Relaxed surfaces of Zr2Ge3 (Pmmn)

Miller indices refer to the conventional cell with roughly a = 3.9 Å, b = 3.8 Å, c = 50.4 Å. A slab's termination, or an adsorbate's site, needn't be the most stable one. Unless it was free, the lattice is the bulk crystal's, which may come from another functional.

A (001) slab (24 Ge and 16 Zr atoms), relaxed in RPBE:
40
Lattice="3.8798 0 0 0 3.8789 0 0 0 63.3758" pbc="T T F"
Ge 2.91 0.97 7.376
Ge 0.97 2.909 7.44
Zr 2.91 2.909 9.809
Ge 0.97 0.97 10.142
Ge 2.91 0.97 12.115
Zr 0.97 2.909 12.853
Ge 2.91 2.909 15.043
Ge 0.97 0.97 15.061
Zr 2.91 0.97 17.254
Ge 0.97 2.909 17.951
Ge 2.91 2.909 19.784
Zr 0.97 0.97 20.32
Zr 2.91 2.909 22.561
Ge 0.97 0.97 23.086
Ge 2.91 0.97 24.914
Zr 0.97 2.909 25.452
Zr 2.91 0.97 27.672
Ge 0.97 2.909 28.215
Ge 2.91 2.909 30.036
Zr 0.97 0.97 30.581
Zr 2.91 2.909 32.795
Ge 0.97 0.97 33.339
Ge 2.91 0.97 35.161
Zr 0.97 2.909 35.704
Zr 2.91 0.97 37.923
Ge 0.97 2.909 38.462
Ge 2.91 2.909 40.29
Zr 0.97 0.97 40.815
Zr 2.91 2.909 43.056
Ge 0.97 0.97 43.592
Ge 2.91 0.97 45.425
Zr 0.97 2.909 46.122
Ge 0.97 0.97 48.333
Ge 2.91 2.909 48.315
Zr 2.91 0.97 50.523
Ge 0.97 2.909 51.261
Ge 2.91 2.909 53.233
Zr 0.97 0.97 53.567
Ge 2.91 0.97 55.936
Ge 0.97 2.909 55.999

A (001) slab with H added as an adsorbate (96 Ge, 1 H and 64 Zr atoms), relaxed in RPBE with the first 80 atoms held:
161
Lattice="-7.7596 0 0 -3.8798 -7.7579 0 0 0 63.3758" pbc="T T F"
Ge -8.73 -6.788 6.126
Ge -4.85 -6.788 6.126
Ge -8.73 -2.909 6.126
Ge -4.85 -2.909 6.126
Ge -6.79 -4.849 6.19
Ge -2.91 -4.849 6.19
Ge -6.79 -0.97 6.19
Ge -2.91 -0.97 6.19
Zr -8.73 -4.849 8.559
Zr -4.85 -4.849 8.559
Zr -4.85 -0.97 8.559
Zr -0.97 -0.97 8.559
Ge -10.669 -6.788 8.892
Ge -6.79 -6.788 8.892
Ge -6.79 -2.909 8.892
Ge -2.91 -2.909 8.892
Ge -8.73 -6.788 10.865
Ge -4.85 -6.788 10.865
Ge -8.73 -2.909 10.865
Ge -4.85 -2.909 10.865
Zr -6.79 -4.849 11.603
Zr -2.91 -4.849 11.603
Zr -6.79 -0.97 11.603
Zr -2.91 -0.97 11.603
Ge -10.669 -6.788 13.811
Ge -6.79 -6.788 13.811
Ge -8.73 -4.849 13.793
Ge -4.85 -4.849 13.793
Ge -6.79 -2.909 13.811
Ge -2.91 -2.909 13.811
Ge -4.85 -0.97 13.793
Ge -0.97 -0.97 13.793
Zr -8.73 -6.788 16.004
Zr -4.85 -6.788 16.004
Zr -8.73 -2.909 16.004
Zr -4.85 -2.909 16.004
Ge -6.79 -4.849 16.701
Ge -2.91 -4.849 16.701
Ge -6.79 -0.97 16.701
Ge -2.91 -0.97 16.701
Ge -8.73 -4.849 18.534
Ge -4.85 -4.849 18.534
Ge -4.85 -0.97 18.534
Ge -0.97 -0.97 18.534
Zr -10.669 -6.788 19.07
Zr -6.79 -6.788 19.07
Zr -6.79 -2.909 19.07
Zr -2.91 -2.909 19.07
Zr -8.73 -4.849 21.311
Zr -4.85 -4.849 21.311
Zr -4.85 -0.97 21.311
Zr -0.97 -0.97 21.311
Ge -10.669 -6.788 21.836
Ge -6.79 -6.788 21.836
Ge -6.79 -2.909 21.836
Ge -2.91 -2.909 21.836
Ge -8.73 -6.788 23.664
Ge -4.85 -6.788 23.664
Ge -8.73 -2.909 23.664
Ge -4.85 -2.909 23.664
Zr -6.79 -4.849 24.202
Zr -2.91 -4.849 24.202
Zr -6.79 -0.97 24.202
Zr -2.91 -0.97 24.202
Zr -8.73 -6.788 26.422
Zr -4.85 -6.788 26.422
Zr -8.73 -2.909 26.422
Zr -4.85 -2.909 26.422
Ge -6.79 -4.849 26.965
Ge -2.91 -4.849 26.965
Ge -6.79 -0.97 26.965
Ge -2.91 -0.97 26.965
Ge -8.73 -4.849 28.786
Ge -4.85 -4.849 28.786
Ge -4.85 -0.97 28.786
Ge -0.97 -0.97 28.786
Zr -10.669 -6.788 29.331
Zr -6.79 -6.788 29.331
Zr -6.79 -2.909 29.331
Zr -2.91 -2.909 29.331
Zr -8.729 -4.849 31.547
Zr -4.85 -4.849 31.547
Zr -4.85 -0.97 31.547
Zr -0.97 -0.97 31.547
Ge -10.669 -6.788 32.093
Ge -6.79 -6.788 32.093
Ge -6.79 -2.909 32.093
Ge -2.91 -2.909 32.093
Ge -8.73 -6.788 33.911
Ge -4.85 -6.788 33.911
Ge -8.73 -2.909 33.911
Ge -4.85 -2.909 33.911
Zr -6.79 -4.849 34.455
Zr -2.91 -4.849 34.455
Zr -6.79 -0.97 34.455
Zr -2.91 -0.97 34.455
Zr -8.729 -6.789 36.675
Zr -4.85 -6.789 36.675
Zr -8.729 -2.909 36.675
Zr -4.85 -2.909 36.675
Ge -6.79 -4.849 37.216
Ge -2.91 -4.849 37.216
Ge -6.79 -0.97 37.216
Ge -2.91 -0.97 37.216
Ge -8.729 -4.849 39.04
Ge -4.85 -4.849 39.04
Ge -4.85 -0.97 39.039
Ge -0.97 -0.97 39.039
Zr -10.669 -6.788 39.568
Zr -6.79 -6.788 39.568
Zr -6.79 -2.909 39.568
Zr -2.91 -2.909 39.568
Zr -8.73 -4.849 41.809
Zr -4.85 -4.849 41.809
Zr -4.85 -0.97 41.809
Zr -0.97 -0.97 41.809
Ge -10.669 -6.789 42.342
Ge -6.79 -6.788 42.342
Ge -6.79 -2.909 42.342
Ge -2.91 -2.909 42.342
Ge -8.73 -6.788 44.172
Ge -4.85 -6.788 44.172
Ge -8.73 -2.91 44.172
Ge -4.85 -2.91 44.172
Zr -6.79 -4.849 44.882
Zr -2.91 -4.849 44.872
Zr -6.79 -0.97 44.871
Zr -2.91 -0.969 44.871
Ge -10.669 -6.792 47.078
Ge -6.79 -6.796 47.081
Ge -8.732 -4.849 47.07
Ge -4.848 -4.849 47.07
Ge -6.79 -2.901 47.081
Ge -2.91 -2.906 47.078
Ge -4.85 -0.97 47.067
Ge -0.97 -0.97 47.067
Zr -8.737 -6.802 49.287
Zr -4.842 -6.802 49.287
Zr -8.737 -2.895 49.287
Zr -4.842 -2.895 49.287
Ge -6.79 -4.849 49.902
Ge -2.91 -4.849 49.945
Ge -6.79 -0.966 50.039
Ge -2.91 -0.973 50.039
Ge -8.723 -4.849 51.801
Ge -4.856 -4.849 51.801
Ge -4.85 -0.97 52.031
Ge -0.97 -0.97 52.031
Zr -6.79 -6.778 52.277
Zr -6.79 -2.919 52.277
Zr -10.669 -6.762 52.427
Zr -2.91 -2.935 52.427
Ge -8.634 -6.817 54.577
Ge -4.946 -6.817 54.577
Ge -6.79 -4.849 54.639
Ge -2.91 -4.849 54.588
Ge -8.634 -2.88 54.577
Ge -4.946 -2.88 54.577
Ge -6.79 -1.013 54.918
Ge -2.91 -0.927 54.918
H -2.91 -4.849 56.147

A (001) slab with H added as an adsorbate (96 Ge, 1 H and 64 Zr atoms), relaxed in RPBE with the first 80 atoms held:
161
Lattice="-7.7596 0 0 -3.8798 -7.7579 0 0 0 63.3758" pbc="T T F"
Ge -8.73 -6.788 6.126
Ge -4.85 -6.788 6.126
Ge -8.73 -2.909 6.126
Ge -4.85 -2.909 6.126
Ge -6.79 -4.849 6.19
Ge -2.91 -4.849 6.19
Ge -6.79 -0.97 6.19
Ge -2.91 -0.97 6.19
Zr -8.73 -4.849 8.559
Zr -4.85 -4.849 8.559
Zr -4.85 -0.97 8.559
Zr -0.97 -0.97 8.559
Ge -10.669 -6.788 8.892
Ge -6.79 -6.788 8.892
Ge -6.79 -2.909 8.892
Ge -2.91 -2.909 8.892
Ge -8.73 -6.788 10.865
Ge -4.85 -6.788 10.865
Ge -8.73 -2.909 10.865
Ge -4.85 -2.909 10.865
Zr -6.79 -4.849 11.603
Zr -2.91 -4.849 11.603
Zr -6.79 -0.97 11.603
Zr -2.91 -0.97 11.603
Ge -10.669 -6.788 13.811
Ge -6.79 -6.788 13.811
Ge -8.73 -4.849 13.793
Ge -4.85 -4.849 13.793
Ge -6.79 -2.909 13.811
Ge -2.91 -2.909 13.811
Ge -4.85 -0.97 13.793
Ge -0.97 -0.97 13.793
Zr -8.73 -6.788 16.004
Zr -4.85 -6.788 16.004
Zr -8.73 -2.909 16.004
Zr -4.85 -2.909 16.004
Ge -6.79 -4.849 16.701
Ge -2.91 -4.849 16.701
Ge -6.79 -0.97 16.701
Ge -2.91 -0.97 16.701
Ge -8.73 -4.849 18.534
Ge -4.85 -4.849 18.534
Ge -4.85 -0.97 18.534
Ge -0.97 -0.97 18.534
Zr -10.669 -6.788 19.07
Zr -6.79 -6.788 19.07
Zr -6.79 -2.909 19.07
Zr -2.91 -2.909 19.07
Zr -8.73 -4.849 21.311
Zr -4.85 -4.849 21.311
Zr -4.85 -0.97 21.311
Zr -0.97 -0.97 21.311
Ge -10.669 -6.788 21.836
Ge -6.79 -6.788 21.836
Ge -6.79 -2.909 21.836
Ge -2.91 -2.909 21.836
Ge -8.73 -6.788 23.664
Ge -4.85 -6.788 23.664
Ge -8.73 -2.909 23.664
Ge -4.85 -2.909 23.664
Zr -6.79 -4.849 24.202
Zr -2.91 -4.849 24.202
Zr -6.79 -0.97 24.202
Zr -2.91 -0.97 24.202
Zr -8.73 -6.788 26.422
Zr -4.85 -6.788 26.422
Zr -8.73 -2.909 26.422
Zr -4.85 -2.909 26.422
Ge -6.79 -4.849 26.965
Ge -2.91 -4.849 26.965
Ge -6.79 -0.97 26.965
Ge -2.91 -0.97 26.965
Ge -8.73 -4.849 28.786
Ge -4.85 -4.849 28.786
Ge -4.85 -0.97 28.786
Ge -0.97 -0.97 28.786
Zr -10.669 -6.788 29.331
Zr -6.79 -6.788 29.331
Zr -6.79 -2.909 29.331
Zr -2.91 -2.909 29.331
Zr -8.73 -4.848 31.548
Zr -4.85 -4.848 31.548
Zr -4.85 -0.969 31.548
Zr -0.97 -0.969 31.548
Ge -10.67 -6.788 32.094
Ge -6.79 -6.788 32.094
Ge -6.79 -2.909 32.094
Ge -2.91 -2.909 32.094
Ge -8.73 -6.788 33.913
Ge -4.85 -6.788 33.913
Ge -8.73 -2.909 33.913
Ge -4.85 -2.909 33.913
Zr -6.79 -4.848 34.457
Zr -2.91 -4.848 34.457
Zr -6.79 -0.969 34.457
Zr -2.91 -0.969 34.457
Zr -8.73 -6.787 36.677
Zr -4.85 -6.787 36.677
Zr -8.73 -2.909 36.678
Zr -4.85 -2.909 36.677
Ge -6.79 -4.848 37.22
Ge -2.91 -4.848 37.22
Ge -6.79 -0.969 37.22
Ge -2.91 -0.969 37.22
Ge -8.73 -4.848 39.043
Ge -4.85 -4.848 39.043
Ge -4.85 -0.969 39.043
Ge -0.97 -0.969 39.043
Zr -10.67 -6.787 39.572
Zr -6.79 -6.787 39.571
Zr -6.79 -2.908 39.571
Zr -2.91 -2.908 39.571
Zr -8.73 -4.848 41.814
Zr -4.85 -4.847 41.813
Zr -4.851 -0.968 41.813
Zr -0.97 -0.969 41.813
Ge -10.67 -6.787 42.349
Ge -6.79 -6.787 42.348
Ge -6.79 -2.909 42.349
Ge -2.91 -2.908 42.348
Ge -8.73 -6.787 44.179
Ge -4.85 -6.787 44.179
Ge -8.73 -2.909 44.18
Ge -4.85 -2.908 44.18
Zr -6.789 -4.848 44.878
Zr -2.91 -4.846 44.876
Zr -6.791 -0.969 44.876
Zr -2.909 -0.969 44.879
Ge -10.671 -6.789 47.087
Ge -6.788 -6.786 47.091
Ge -8.73 -4.849 47.075
Ge -4.849 -4.845 47.073
Ge -6.792 -2.908 47.092
Ge -2.909 -2.909 47.094
Ge -4.85 -0.968 47.075
Ge -0.969 -0.969 47.077
Zr -8.735 -6.774 49.278
Zr -4.844 -6.793 49.285
Zr -8.728 -2.902 49.292
Zr -4.853 -2.917 49.286
Ge -2.921 -4.855 50.027
Ge -6.779 -4.848 50.027
Ge -6.76 -0.963 50.023
Ge -2.941 -0.961 50.018
Ge -0.971 -0.969 51.842
Ge -8.739 -4.858 51.922
Ge -4.853 -4.845 52.026
Ge -4.863 -0.965 52.077
Zr -6.802 -6.782 52.322
Zr -2.903 -2.903 52.301
Zr -10.685 -6.788 52.41
Zr -6.794 -2.917 52.354
H -3.925 -7.56 54.006
Ge -6.821 -4.853 54.616
Ge -2.895 -0.938 54.61
Ge -8.689 -6.793 54.735
Ge -2.861 -4.771 54.743
Ge -8.729 -2.87 54.655
Ge -4.734 -2.92 54.691
Ge -6.668 -1.106 55.047
Ge -4.966 -6.672 55.226

A (001) slab with OH added as an adsorbate (96 Ge, 1 H, 1 O and 64 Zr atoms), relaxed in RPBE with the first 80 atoms held:
162
Lattice="-7.7596 0 0 -3.8798 -7.7579 0 0 0 63.3758" pbc="T T F"
Ge -8.73 -6.788 6.126
Ge -4.85 -6.788 6.126
Ge -8.73 -2.909 6.126
Ge -4.85 -2.909 6.126
Ge -6.79 -4.849 6.19
Ge -2.91 -4.849 6.19
Ge -6.79 -0.97 6.19
Ge -2.91 -0.97 6.19
Zr -8.73 -4.849 8.559
Zr -4.85 -4.849 8.559
Zr -4.85 -0.97 8.559
Zr -0.97 -0.97 8.559
Ge -10.669 -6.788 8.892
Ge -6.79 -6.788 8.892
Ge -6.79 -2.909 8.892
Ge -2.91 -2.909 8.892
Ge -8.73 -6.788 10.865
Ge -4.85 -6.788 10.865
Ge -8.73 -2.909 10.865
Ge -4.85 -2.909 10.865
Zr -6.79 -4.849 11.603
Zr -2.91 -4.849 11.603
Zr -6.79 -0.97 11.603
Zr -2.91 -0.97 11.603
Ge -10.669 -6.788 13.811
Ge -6.79 -6.788 13.811
Ge -8.73 -4.849 13.793
Ge -4.85 -4.849 13.793
Ge -6.79 -2.909 13.811
Ge -2.91 -2.909 13.811
Ge -4.85 -0.97 13.793
Ge -0.97 -0.97 13.793
Zr -8.73 -6.788 16.004
Zr -4.85 -6.788 16.004
Zr -8.73 -2.909 16.004
Zr -4.85 -2.909 16.004
Ge -6.79 -4.849 16.701
Ge -2.91 -4.849 16.701
Ge -6.79 -0.97 16.701
Ge -2.91 -0.97 16.701
Ge -8.73 -4.849 18.534
Ge -4.85 -4.849 18.534
Ge -4.85 -0.97 18.534
Ge -0.97 -0.97 18.534
Zr -10.669 -6.788 19.07
Zr -6.79 -6.788 19.07
Zr -6.79 -2.909 19.07
Zr -2.91 -2.909 19.07
Zr -8.73 -4.849 21.311
Zr -4.85 -4.849 21.311
Zr -4.85 -0.97 21.311
Zr -0.97 -0.97 21.311
Ge -10.669 -6.788 21.836
Ge -6.79 -6.788 21.836
Ge -6.79 -2.909 21.836
Ge -2.91 -2.909 21.836
Ge -8.73 -6.788 23.664
Ge -4.85 -6.788 23.664
Ge -8.73 -2.909 23.664
Ge -4.85 -2.909 23.664
Zr -6.79 -4.849 24.202
Zr -2.91 -4.849 24.202
Zr -6.79 -0.97 24.202
Zr -2.91 -0.97 24.202
Zr -8.73 -6.788 26.422
Zr -4.85 -6.788 26.422
Zr -8.73 -2.909 26.422
Zr -4.85 -2.909 26.422
Ge -6.79 -4.849 26.965
Ge -2.91 -4.849 26.965
Ge -6.79 -0.97 26.965
Ge -2.91 -0.97 26.965
Ge -8.73 -4.849 28.786
Ge -4.85 -4.849 28.786
Ge -4.85 -0.97 28.786
Ge -0.97 -0.97 28.786
Zr -10.669 -6.788 29.331
Zr -6.79 -6.788 29.331
Zr -6.79 -2.909 29.331
Zr -2.91 -2.909 29.331
Zr -8.73 -4.85 31.547
Zr -4.85 -4.85 31.548
Zr -4.85 -0.971 31.548
Zr -0.971 -0.971 31.547
Ge -10.67 -6.79 32.094
Ge -6.79 -6.79 32.094
Ge -6.79 -2.911 32.094
Ge -2.911 -2.911 32.094
Ge -8.731 -6.791 33.912
Ge -4.851 -6.791 33.912
Ge -8.731 -2.912 33.912
Ge -4.851 -2.912 33.912
Zr -6.791 -4.851 34.457
Zr -2.911 -4.851 34.457
Zr -6.791 -0.972 34.457
Zr -2.911 -0.972 34.457
Zr -8.732 -6.792 36.676
Zr -4.852 -6.792 36.676
Zr -8.732 -2.913 36.676
Zr -4.852 -2.913 36.677
Ge -6.792 -4.853 37.219
Ge -2.912 -4.853 37.219
Ge -6.792 -0.974 37.219
Ge -2.912 -0.974 37.219
Ge -8.732 -4.853 39.041
Ge -4.853 -4.853 39.04
Ge -4.853 -0.975 39.04
Ge -0.973 -0.975 39.041
Zr -10.672 -6.793 39.57
Zr -6.792 -6.793 39.57
Zr -6.793 -2.914 39.571
Zr -2.913 -2.914 39.571
Zr -8.733 -4.855 41.811
Zr -4.853 -4.855 41.81
Zr -4.853 -0.976 41.809
Zr -0.973 -0.976 41.811
Ge -10.673 -6.794 42.346
Ge -6.793 -6.794 42.346
Ge -6.793 -2.915 42.347
Ge -2.914 -2.915 42.347
Ge -8.734 -6.796 44.177
Ge -4.854 -6.794 44.176
Ge -8.734 -2.917 44.177
Ge -4.854 -2.916 44.176
Zr -6.794 -4.856 44.876
Zr -2.914 -4.856 44.876
Zr -6.794 -0.977 44.874
Zr -2.914 -0.977 44.874
Ge -10.675 -6.797 47.088
Ge -6.792 -6.797 47.088
Ge -8.734 -4.862 47.075
Ge -4.854 -4.852 47.074
Ge -6.801 -2.915 47.083
Ge -2.906 -2.915 47.083
Ge -4.854 -0.982 47.073
Ge -0.974 -0.973 47.077
Zr -8.734 -6.774 49.277
Zr -4.854 -6.824 49.279
Zr -8.734 -2.909 49.275
Zr -4.854 -2.918 49.271
Ge -6.768 -4.85 50.007
Ge -2.94 -4.85 50.007
Ge -6.75 -0.986 50.045
Ge -2.958 -0.986 50.045
Ge -8.734 -4.871 51.822
Ge -0.974 -0.962 51.818
Ge -4.854 -4.833 52.027
Ge -4.854 -0.99 52.188
Zr -10.675 -6.791 52.33
Zr -6.792 -6.79 52.332
Zr -6.816 -2.918 52.423
Zr -2.891 -2.918 52.423
Ge -6.718 -4.91 54.609
Ge -2.991 -4.911 54.608
Ge -8.734 -2.916 54.607
Ge -4.854 -6.868 54.716
Ge -6.72 -0.917 54.651
Ge -2.987 -0.917 54.652
Ge -8.734 -6.712 54.811
Ge -4.854 -2.931 55.162
O -8.741 -2.828 56.454
H -8.688 -3.732 56.814

A (001) slab with OH added as an adsorbate (96 Ge, 1 H, 1 O and 64 Zr atoms), relaxed in RPBE with the first 80 atoms held:
162
Lattice="-7.7596 0 0 -3.8798 -7.7579 0 0 0 63.3758" pbc="T T F"
Ge -8.73 -6.788 6.126
Ge -4.85 -6.788 6.126
Ge -8.73 -2.909 6.126
Ge -4.85 -2.909 6.126
Ge -6.79 -4.849 6.19
Ge -2.91 -4.849 6.19
Ge -6.79 -0.97 6.19
Ge -2.91 -0.97 6.19
Zr -8.73 -4.849 8.559
Zr -4.85 -4.849 8.559
Zr -4.85 -0.97 8.559
Zr -0.97 -0.97 8.559
Ge -10.669 -6.788 8.892
Ge -6.79 -6.788 8.892
Ge -6.79 -2.909 8.892
Ge -2.91 -2.909 8.892
Ge -8.73 -6.788 10.865
Ge -4.85 -6.788 10.865
Ge -8.73 -2.909 10.865
Ge -4.85 -2.909 10.865
Zr -6.79 -4.849 11.603
Zr -2.91 -4.849 11.603
Zr -6.79 -0.97 11.603
Zr -2.91 -0.97 11.603
Ge -10.669 -6.788 13.811
Ge -6.79 -6.788 13.811
Ge -8.73 -4.849 13.793
Ge -4.85 -4.849 13.793
Ge -6.79 -2.909 13.811
Ge -2.91 -2.909 13.811
Ge -4.85 -0.97 13.793
Ge -0.97 -0.97 13.793
Zr -8.73 -6.788 16.004
Zr -4.85 -6.788 16.004
Zr -8.73 -2.909 16.004
Zr -4.85 -2.909 16.004
Ge -6.79 -4.849 16.701
Ge -2.91 -4.849 16.701
Ge -6.79 -0.97 16.701
Ge -2.91 -0.97 16.701
Ge -8.73 -4.849 18.534
Ge -4.85 -4.849 18.534
Ge -4.85 -0.97 18.534
Ge -0.97 -0.97 18.534
Zr -10.669 -6.788 19.07
Zr -6.79 -6.788 19.07
Zr -6.79 -2.909 19.07
Zr -2.91 -2.909 19.07
Zr -8.73 -4.849 21.311
Zr -4.85 -4.849 21.311
Zr -4.85 -0.97 21.311
Zr -0.97 -0.97 21.311
Ge -10.669 -6.788 21.836
Ge -6.79 -6.788 21.836
Ge -6.79 -2.909 21.836
Ge -2.91 -2.909 21.836
Ge -8.73 -6.788 23.664
Ge -4.85 -6.788 23.664
Ge -8.73 -2.909 23.664
Ge -4.85 -2.909 23.664
Zr -6.79 -4.849 24.202
Zr -2.91 -4.849 24.202
Zr -6.79 -0.97 24.202
Zr -2.91 -0.97 24.202
Zr -8.73 -6.788 26.422
Zr -4.85 -6.788 26.422
Zr -8.73 -2.909 26.422
Zr -4.85 -2.909 26.422
Ge -6.79 -4.849 26.965
Ge -2.91 -4.849 26.965
Ge -6.79 -0.97 26.965
Ge -2.91 -0.97 26.965
Ge -8.73 -4.849 28.786
Ge -4.85 -4.849 28.786
Ge -4.85 -0.97 28.786
Ge -0.97 -0.97 28.786
Zr -10.669 -6.788 29.331
Zr -6.79 -6.788 29.331
Zr -6.79 -2.909 29.331
Zr -2.91 -2.909 29.331
Zr -8.73 -4.849 31.547
Zr -4.85 -4.849 31.547
Zr -4.85 -0.97 31.547
Zr -0.97 -0.97 31.547
Ge -10.67 -6.788 32.093
Ge -6.79 -6.788 32.093
Ge -6.79 -2.909 32.093
Ge -2.91 -2.909 32.093
Ge -8.73 -6.788 33.912
Ge -4.851 -6.788 33.912
Ge -8.73 -2.909 33.911
Ge -4.851 -2.909 33.911
Zr -6.79 -4.849 34.456
Zr -2.911 -4.849 34.456
Zr -6.79 -0.97 34.456
Zr -2.911 -0.97 34.456
Zr -8.73 -6.789 36.675
Zr -4.851 -6.788 36.676
Zr -8.731 -2.909 36.675
Zr -4.851 -2.91 36.676
Ge -6.791 -4.849 37.218
Ge -2.911 -4.849 37.218
Ge -6.791 -0.97 37.218
Ge -2.911 -0.97 37.218
Ge -8.73 -4.849 39.041
Ge -4.85 -4.849 39.041
Ge -4.85 -0.97 39.041
Ge -0.971 -0.97 39.041
Zr -10.67 -6.788 39.569
Zr -6.79 -6.788 39.57
Zr -6.79 -2.91 39.569
Zr -2.91 -2.91 39.57
Zr -8.73 -4.849 41.811
Zr -4.85 -4.849 41.811
Zr -4.85 -0.97 41.811
Zr -0.97 -0.97 41.81
Ge -10.67 -6.788 42.343
Ge -6.79 -6.788 42.345
Ge -6.79 -2.909 42.343
Ge -2.91 -2.909 42.344
Ge -8.73 -6.788 44.175
Ge -4.849 -6.788 44.173
Ge -8.73 -2.909 44.173
Ge -4.85 -2.909 44.173
Zr -6.789 -4.848 44.876
Zr -2.909 -4.849 44.876
Zr -6.791 -0.97 44.879
Zr -2.909 -0.97 44.872
Ge -10.675 -6.792 47.087
Ge -6.788 -6.791 47.078
Ge -8.731 -4.85 47.07
Ge -4.846 -4.844 47.072
Ge -6.792 -2.909 47.083
Ge -2.91 -2.905 47.077
Ge -4.846 -0.972 47.073
Ge -0.973 -0.97 47.076
Zr -8.724 -6.786 49.277
Zr -4.86 -6.804 49.29
Zr -8.741 -2.901 49.287
Zr -4.84 -2.915 49.281
Ge -6.781 -4.848 49.95
Ge -2.913 -4.843 49.973
Ge -6.761 -0.982 50.016
Ge -2.938 -0.962 50.046
Ge -8.717 -4.862 51.823
Ge -4.849 -4.829 51.874
Ge -0.989 -0.983 51.858
Ge -4.826 -0.974 52.095
Zr -10.661 -6.81 52.272
Zr -6.81 -2.906 52.329
Zr -6.771 -6.755 52.418
Zr -2.903 -2.927 52.477
Ge -4.751 -7.07 54.502
Ge -2.578 -5.032 54.493
Ge -8.624 -6.926 54.723
Ge -6.804 -4.756 54.666
Ge -4.885 -2.911 54.668
Ge -6.68 -1.022 54.655
Ge -8.621 -2.904 54.848
Ge -2.865 -1.111 55.153
O -3.885 -5.809 55.898
H -4.545 -5.125 56.154
